Relaxed structures: F-43m AlAs(110) on Pbam PbZrO3(001)

3 cells of AlAs(110) on 1 of PbZrO3(001), with [001] along [100]; the film is strained by +3.8% and −1.8% in the plane and −1.0% along its normal. The learned potential PET-MAD placed the film on the substrate, for up to three pairs of terminations. DFT then relaxed up to 6 Å on each side of the interface, with the rest of the substrate held and the rest of the film rigid, and the same atoms of each slab alone.

The interface (27 Al, 27 As, 72 O, 24 Pb and 24 Zr atoms), relaxed in r2SCAN+rVV10:
174
Lattice="5.8805 0 0 0 11.8044 0 0 0 56" pbc="T T F"
Pb 1.123 1.361 7.494
Pb 4.069 4.543 7.502
Pb 1.805 7.257 7.509
Pb 4.75 10.448 7.509
O 4.814 0.945 7.632
O 1.878 4.953 7.633
O 3.997 6.843 7.635
O 1.06 10.867 7.634
O 0.334 2.697 9.314
O 3.272 3.201 9.313
O 2.614 8.608 9.314
O 5.556 9.095 9.309
Zr 4.384 1.483 9.599
Zr 1.443 4.419 9.6
Zr 4.435 7.383 9.598
Zr 1.496 10.324 9.599
O 5.875 5.896 9.667
O 2.944 11.802 9.67
O 2.935 5.903 10.137
O 5.878 11.8 10.139
Pb 1.174 1.439 11.674
O 4.551 1.85 11.662
O 1.608 4.05 11.662
Pb 4.113 4.468 11.675
Pb 1.763 7.347 11.676
O 4.275 7.749 11.661
O 1.337 9.956 11.662
Pb 4.701 10.369 11.676
O 0 0 13.326
O 2.94 5.902 13.326
O 2.94 0 13.533
O 0 5.902 13.533
Zr 4.36 1.469 13.713
Zr 1.42 4.433 13.713
Zr 4.46 7.371 13.713
Zr 1.52 10.335 13.713
O 0.182 2.816 13.979
O 3.122 3.086 13.979
O 2.759 8.718 13.979
O 5.699 8.989 13.979
O 4.705 1.11 15.765
Pb 1.231 1.52 15.765
Pb 4.172 4.382 15.765
O 1.764 4.792 15.765
O 4.116 7.013 15.765
Pb 1.709 7.422 15.765
Pb 4.649 10.284 15.765
O 1.176 10.694 15.765
O 0.182 2.816 17.55
O 3.122 3.086 17.55
O 2.759 8.718 17.55
O 5.699 8.989 17.55
Zr 4.36 1.469 17.816
Zr 1.42 4.433 17.816
Zr 4.46 7.371 17.816
Zr 1.52 10.335 17.816
O 2.94 0 17.996
O 0 5.902 17.996
O 0 0 18.203
O 2.94 5.902 18.203
Pb 1.189 1.45 19.861
O 4.562 1.858 19.861
O 1.622 4.045 19.861
Pb 4.129 4.452 19.861
Pb 1.752 7.352 19.861
O 4.259 7.76 19.861
O 1.319 9.947 19.861
Pb 4.692 10.354 19.861
O 0 0 21.519
O 2.94 5.902 21.519
O 2.94 0 21.726
O 0 5.902 21.726
Zr 4.36 1.469 21.906
Zr 1.42 4.433 21.906
Zr 4.46 7.371 21.906
Zr 1.52 10.335 21.906
O 0.182 2.816 22.172
O 3.122 3.086 22.172
O 2.759 8.718 22.172
O 5.699 8.989 22.172
O 4.705 1.11 23.958
Pb 1.231 1.52 23.958
Pb 4.172 4.382 23.958
O 1.764 4.792 23.958
O 4.116 7.013 23.958
Pb 1.709 7.422 23.958
Pb 4.649 10.284 23.958
O 1.176 10.694 23.958
O 3.092 3.005 25.627
O 2.763 8.742 25.68
O 0.172 2.779 25.897
O 5.718 8.99 25.854
Zr 4.36 1.445 26.019
Zr 1.46 4.441 25.991
Zr 4.435 7.368 25.989
Zr 1.495 10.352 26.026
O 2.982 11.754 25.988
O 0.017 5.908 26.174
O 2.963 5.876 26.314
O 5.869 11.791 26.416
Pb 1.342 1.555 28.036
O 1.824 3.894 27.963
Pb 4.288 4.425 27.975
Pb 1.679 7.393 28.026
O 4.11 7.828 28.01
Pb 4.399 10.411 27.975
O 1.909 10.217 28.135
O 3.965 1.526 28.21
O 0.05 5.824 29.207
O 3.027 5.772 29.496
O 5.843 2.963 29.662
O 0.127 8.76 29.676
O 5.718 11.761 29.744
Zr 1.408 4.499 29.906
Zr 4.611 7.297 29.89
Zr 1.23 10.429 30.077
Zr 4.422 1.604 30.2
O 2.852 0 30.799
O 2.996 3.098 30.849
O 3.189 8.187 30.943
As 0.987 5.714 32.372
As 0.578 1.75 32.504
Al 2.319 3.457 32.53
Al 2.351 7.822 32.455
Al 2.269 11.78 32.545
As 0.899 9.743 32.659
Al 5.353 5.692 34.347
As 3.826 3.743 34.435
As 3.869 7.66 34.395
Al 5.239 9.688 34.504
As 3.791 11.666 34.471
Al 5.285 1.781 34.579
Al 2.353 3.782 36.426
As 0.856 5.721 36.4
Al 2.37 7.668 36.393
As 0.868 9.636 36.448
Al 2.323 11.608 36.445
As 0.905 1.799 36.492
Al 5.285 1.783 38.413
As 3.81 3.751 38.412
Al 5.285 5.717 38.413
As 3.81 7.685 38.412
Al 5.285 9.652 38.413
As 3.81 11.62 38.412
As 0.87 1.783 40.396
Al 2.345 3.75 40.396
As 0.87 5.718 40.396
Al 2.345 7.685 40.396
As 0.87 9.653 40.396
Al 2.345 11.62 40.396
Al 5.285 1.783 42.379
As 3.81 3.751 42.379
Al 5.285 5.717 42.379
As 3.81 7.685 42.379
Al 5.285 9.652 42.379
As 3.81 11.62 42.379
Al 2.331 3.752 44.342
Al 2.331 7.687 44.342
Al 2.331 11.622 44.342
As 0.843 1.785 44.376
As 0.843 5.719 44.376
As 0.843 9.654 44.376
As 3.825 3.747 46.326
As 3.825 7.681 46.326
As 3.825 11.616 46.326
Al 5.302 1.779 46.431
Al 5.302 5.714 46.431
Al 5.302 9.649 46.431
Al 1.916 3.748 47.825
Al 1.916 7.683 47.825
Al 1.916 11.617 47.825
As 0.725 1.778 48.514
As 0.725 5.713 48.514
As 0.725 9.648 48.514

The strained slab of F-43m AlAs(110) alone (27 Al and 27 As atoms), relaxed in r2SCAN+rVV10:
54
Lattice="5.8805 0 0 0 11.8044 0 0 0 30.24" pbc="T T F"
As 0.729 1.772 7.004
As 0.729 5.707 7.004
As 0.729 9.641 7.004
Al 1.92 3.742 7.689
Al 1.92 7.676 7.689
Al 1.919 11.611 7.69
Al 5.308 1.772 9.086
Al 5.308 5.707 9.086
Al 5.308 9.642 9.086
As 3.83 3.74 9.186
As 3.83 7.675 9.186
As 3.83 11.61 9.187
As 0.856 1.778 11.139
As 0.856 5.713 11.138
As 0.856 9.648 11.139
Al 2.344 3.746 11.172
Al 2.344 7.68 11.172
Al 2.344 11.615 11.172
Al 5.293 1.776 13.135
As 3.818 3.744 13.135
Al 5.293 5.711 13.135
As 3.818 7.679 13.135
Al 5.293 9.646 13.135
As 3.818 11.614 13.135
As 0.878 1.777 15.119
Al 2.353 3.744 15.119
As 0.878 5.712 15.119
Al 2.353 7.678 15.119
As 0.878 9.646 15.119
Al 2.353 11.613 15.119
Al 5.293 1.776 17.102
As 3.818 3.744 17.102
Al 5.293 5.711 17.102
As 3.818 7.679 17.102
Al 5.293 9.646 17.102
As 3.818 11.614 17.102
As 0.851 1.778 19.099
Al 2.338 3.746 19.065
As 0.851 5.713 19.099
Al 2.338 7.68 19.065
As 0.851 9.648 19.099
Al 2.338 11.615 19.065
As 3.832 3.74 21.049
As 3.832 7.675 21.049
As 3.832 11.61 21.049
Al 5.31 1.773 21.154
Al 5.31 5.708 21.154
Al 5.31 9.642 21.154
Al 1.924 3.741 22.548
Al 1.924 7.676 22.548
Al 1.924 11.611 22.548
As 0.733 1.772 23.236
As 0.733 5.707 23.236
As 0.733 9.641 23.236

The interface (27 Al, 27 As, 72 O, 24 Pb and 24 Zr atoms), relaxed in r2SCAN+rVV10:
174
Lattice="5.8805 0 0 0 11.8044 0 0 0 56" pbc="T T F"
Pb 0.816 1.592 7.385
Pb 3.759 4.315 7.384
Pb 1.85 7.668 7.726
O 4.185 7.847 7.688
O 1.24 9.854 7.688
Pb 4.792 10.034 7.721
O 4.606 2.264 7.851
O 1.671 3.641 7.85
O 0.28 0.316 9.277
O 3.228 5.578 9.283
O 0.258 6.092 9.519
O 3.192 11.617 9.515
Zr 4.489 7.271 9.654
Zr 1.544 10.436 9.653
Zr 4.364 1.495 9.788
Zr 1.427 4.406 9.787
O 2.529 8.52 9.793
O 5.467 9.186 9.792
O 2.973 2.888 10.294
O 0.034 3.013 10.292
O 4.12 7.146 11.717
O 1.182 10.557 11.716
O 4.71 1.018 11.797
Pb 1.242 1.543 11.775
Pb 4.179 4.365 11.775
O 1.774 4.884 11.798
Pb 1.685 7.46 11.786
Pb 4.629 10.252 11.788
O 0.182 2.816 13.559
O 3.122 3.086 13.559
O 2.759 8.718 13.559
O 5.699 8.989 13.559
Zr 4.36 1.469 13.824
Zr 1.42 4.433 13.824
Zr 4.46 7.371 13.824
Zr 1.52 10.335 13.824
O 2.94 0 14.005
O 0 5.902 14.005
O 0 0 14.212
O 2.94 5.902 14.212
Pb 1.189 1.45 15.87
O 4.562 1.858 15.87
O 1.622 4.045 15.87
Pb 4.129 4.452 15.87
Pb 1.752 7.352 15.87
O 4.259 7.76 15.87
O 1.319 9.947 15.87
Pb 4.692 10.354 15.87
O 0 0 17.527
O 2.94 5.902 17.527
O 2.94 0 17.734
O 0 5.902 17.734
Zr 4.36 1.469 17.915
Zr 1.42 4.433 17.915
Zr 4.46 7.371 17.915
Zr 1.52 10.335 17.915
O 0.182 2.816 18.18
O 3.122 3.086 18.18
O 2.759 8.718 18.18
O 5.699 8.989 18.18
O 4.705 1.11 19.966
Pb 1.231 1.52 19.966
Pb 4.172 4.382 19.966
O 1.764 4.792 19.966
O 4.116 7.013 19.966
Pb 1.709 7.422 19.966
Pb 4.649 10.284 19.966
O 1.176 10.694 19.966
O 0.182 2.816 21.752
O 3.122 3.086 21.752
O 2.759 8.718 21.752
O 5.699 8.989 21.752
Zr 4.36 1.469 22.017
Zr 1.42 4.433 22.017
Zr 4.46 7.371 22.017
Zr 1.52 10.335 22.017
O 2.94 0 22.198
O 0 5.902 22.198
O 0 0 22.405
O 2.94 5.902 22.405
Pb 1.189 1.45 24.062
O 4.562 1.858 24.062
O 1.622 4.045 24.062
Pb 4.129 4.452 24.062
Pb 1.752 7.352 24.062
O 4.259 7.76 24.062
O 1.319 9.947 24.062
Pb 4.692 10.354 24.062
O 0 0 25.72
O 2.94 5.902 25.72
O 5.862 5.82 25.768
O 2.93 0.09 26.062
Zr 4.415 1.524 26.118
Zr 1.426 4.432 26.098
Zr 4.485 7.371 26.08
Zr 1.545 10.322 26.093
O 0.283 2.741 26.173
O 5.849 8.894 26.323
O 3.16 3.143 26.424
O 2.914 8.816 26.379
Pb 1.394 1.542 28.013
O 4.669 6.827 28.072
Pb 1.473 7.369 28.123
Pb 4.586 10.321 28.098
O 1.151 10.793 28.113
O 4.896 1.389 28.245
Pb 4.385 4.458 28.239
O 1.048 4.473 28.325
O 2.985 8.774 29.33
O 0.098 8.707 29.582
O 2.854 5.956 29.812
O 3.103 11.675 29.78
O 2.803 2.917 29.878
Zr 4.386 7.447 30.022
Zr 1.662 10.257 29.986
Zr 4.16 1.55 30.186
Zr 1.504 4.539 30.326
O 5.79 2.946 30.908
O 0.02 6.042 30.956
O 0.257 11.122 31.068
As 3.925 8.65 32.488
As 3.509 4.683 32.627
Al 5.241 6.394 32.649
Al 5.291 10.756 32.575
Al 5.203 2.914 32.652
As 3.837 0.874 32.769
As 0.881 6.679 34.546
Al 2.409 8.63 34.46
As 0.925 10.599 34.514
Al 2.295 0.822 34.616
As 0.841 2.796 34.582
Al 2.333 4.715 34.699
Al 5.288 6.72 36.539
As 3.791 8.658 36.515
Al 5.305 10.605 36.507
As 3.803 0.769 36.562
Al 5.257 2.741 36.558
As 3.841 4.737 36.607
Al 2.338 0.786 38.526
As 0.863 2.754 38.526
Al 2.338 4.721 38.526
As 0.863 6.688 38.526
Al 2.338 8.655 38.526
As 0.863 10.623 38.526
As 3.804 0.786 40.509
Al 5.279 2.753 40.51
As 3.804 4.721 40.509
Al 5.279 6.688 40.51
As 3.804 8.656 40.509
Al 5.279 10.623 40.51
Al 2.338 0.786 42.493
As 0.863 2.754 42.493
Al 2.338 4.721 42.493
As 0.863 6.688 42.493
Al 2.338 8.655 42.493
As 0.863 10.623 42.493
As 3.777 0.788 44.49
Al 5.264 2.755 44.456
As 3.777 4.723 44.49
Al 5.264 6.69 44.456
As 3.777 8.657 44.49
Al 5.264 10.625 44.456
As 0.877 2.749 46.44
As 0.877 6.684 46.44
As 0.877 10.619 46.44
Al 2.355 0.782 46.545
Al 2.355 4.717 46.545
Al 2.355 8.652 46.545
Al 4.849 2.751 47.938
Al 4.849 6.686 47.938
Al 4.849 10.62 47.938
As 3.659 0.781 48.627
As 3.659 4.716 48.627
As 3.659 8.651 48.627

The interface (27 Al, 27 As, 72 O, 24 Pb and 24 Zr atoms), relaxed in r2SCAN+rVV10:
174
Lattice="5.8805 0 0 0 11.8044 0 0 0 56" pbc="T T F"
O 0.055 2.835 7.324
O 2.994 3.064 7.325
O 2.888 8.742 7.322
O 5.832 8.959 7.312
O 2.938 0.002 7.598
Zr 4.312 1.585 7.626
Zr 1.372 4.317 7.628
O 5.872 5.895 7.604
Zr 4.505 7.492 7.625
Zr 1.564 10.216 7.629
O 2.937 5.903 7.909
O 0.001 11.802 7.908
Pb 1.255 1.322 9.424
Pb 4.201 4.589 9.421
Pb 1.68 7.224 9.433
Pb 4.617 10.495 9.44
O 4.401 1.775 9.565
O 1.453 4.12 9.566
O 4.426 7.681 9.566
O 1.484 10.019 9.568
O 0.002 0 11.163
O 2.937 5.905 11.16
O 5.878 5.901 11.502
O 2.945 11.802 11.499
Zr 4.368 1.481 11.642
Zr 1.427 4.426 11.641
Zr 4.452 7.381 11.641
Zr 1.513 10.328 11.642
O 0.182 2.816 11.899
O 3.122 3.086 11.899
O 2.759 8.718 11.899
O 5.699 8.989 11.899
O 4.705 1.11 13.684
Pb 1.231 1.52 13.684
Pb 4.172 4.382 13.684
O 1.764 4.792 13.684
O 4.116 7.013 13.684
Pb 1.709 7.422 13.684
Pb 4.649 10.284 13.684
O 1.176 10.694 13.684
O 0.182 2.816 15.47
O 3.122 3.086 15.47
O 2.759 8.718 15.47
O 5.699 8.989 15.47
Zr 4.36 1.469 15.736
Zr 1.42 4.433 15.736
Zr 4.46 7.371 15.736
Zr 1.52 10.335 15.736
O 2.94 0 15.916
O 0 5.902 15.916
O 0 0 16.123
O 2.94 5.902 16.123
Pb 1.189 1.45 17.781
O 4.562 1.858 17.781
O 1.622 4.045 17.781
Pb 4.129 4.452 17.781
Pb 1.752 7.352 17.781
O 4.259 7.76 17.781
O 1.319 9.947 17.781
Pb 4.692 10.354 17.781
O 0 0 19.439
O 2.94 5.902 19.439
O 2.94 0 19.646
O 0 5.902 19.646
Zr 4.36 1.469 19.826
Zr 1.42 4.433 19.826
Zr 4.46 7.371 19.826
Zr 1.52 10.335 19.826
O 0.182 2.816 20.092
O 3.122 3.086 20.092
O 2.759 8.718 20.092
O 5.699 8.989 20.092
O 4.705 1.11 21.877
Pb 1.231 1.52 21.877
Pb 4.172 4.382 21.877
O 1.764 4.792 21.877
O 4.116 7.013 21.877
Pb 1.709 7.422 21.877
Pb 4.649 10.284 21.877
O 1.176 10.694 21.877
O 0.182 2.816 23.663
O 3.122 3.086 23.663
O 2.759 8.718 23.663
O 5.699 8.989 23.663
Zr 4.36 1.469 23.929
Zr 1.42 4.433 23.929
Zr 4.46 7.371 23.929
Zr 1.52 10.335 23.929
O 2.94 0 24.109
O 0 5.902 24.109
O 0 0 24.316
O 2.94 5.902 24.316
Pb 1.641 7.266 25.938
O 4.307 7.784 25.935
Pb 4.748 10.478 25.947
O 1.655 4.023 25.989
Pb 4.072 4.402 26.02
O 1.317 9.977 25.966
Pb 1.293 1.456 26.123
O 4.405 1.784 26.067
O 2.905 5.935 27.574
O 5.819 11.755 27.657
O 5.779 5.822 27.761
Zr 4.441 7.384 27.824
O 2.846 0.149 28.01
Zr 1.596 10.254 28.031
Zr 4.436 1.511 28.106
Zr 1.351 4.435 28.093
O 5.877 8.784 28.19
O 0.296 2.674 28.254
O 3.205 3.151 28.448
O 2.959 8.749 28.361
Pb 4.694 10.204 29.882
O 1.089 10.65 29.922
O 1.642 5.066 29.974
Pb 1.409 1.061 30.189
Pb 3.769 4.522 30.26
Pb 1.444 7.521 30.356
O 4.97 1.087 30.526
O 5.319 8.32 31.13
Al 4.493 0.908 32.249
As 3.172 10.666 32.524
As 3.096 2.893 32.575
Al 4.611 8.645 32.7
As 3.069 6.763 32.772
Al 4.25 4.808 33.412
As 0.187 0.865 34.347
Al 1.774 10.768 34.503
Al 1.664 2.78 34.586
As 0.256 8.817 34.62
Al 1.674 6.863 34.736
As 0.314 4.824 34.755
Al 4.706 0.875 36.483
As 3.171 2.824 36.56
As 3.21 6.818 36.642
Al 4.659 8.816 36.584
As 3.16 10.763 36.567
Al 4.615 4.809 36.664
As 0.243 0.9 38.567
Al 1.718 2.867 38.567
As 0.243 4.835 38.567
Al 1.718 6.802 38.567
As 0.243 8.77 38.567
Al 1.718 10.737 38.567
Al 4.659 0.9 40.551
As 3.183 2.868 40.55
Al 4.659 4.835 40.551
As 3.183 6.803 40.55
Al 4.659 8.77 40.551
As 3.183 10.737 40.55
As 0.243 0.9 42.534
Al 1.718 2.867 42.534
As 0.243 4.835 42.534
Al 1.718 6.802 42.534
As 0.243 8.77 42.534
Al 1.718 10.737 42.534
Al 4.644 0.902 44.497
As 3.157 2.869 44.531
Al 4.644 4.837 44.497
As 3.157 6.804 44.531
Al 4.644 8.771 44.497
As 3.157 10.739 44.531
As 0.257 0.896 46.48
As 0.257 4.831 46.48
As 0.257 8.766 46.48
Al 1.735 2.864 46.586
Al 1.735 6.799 46.586
Al 1.735 10.733 46.586
Al 4.229 0.898 47.98
Al 4.229 4.832 47.98
Al 4.229 8.767 47.98
As 3.039 2.863 48.668
As 3.039 6.798 48.668
As 3.039 10.732 48.668
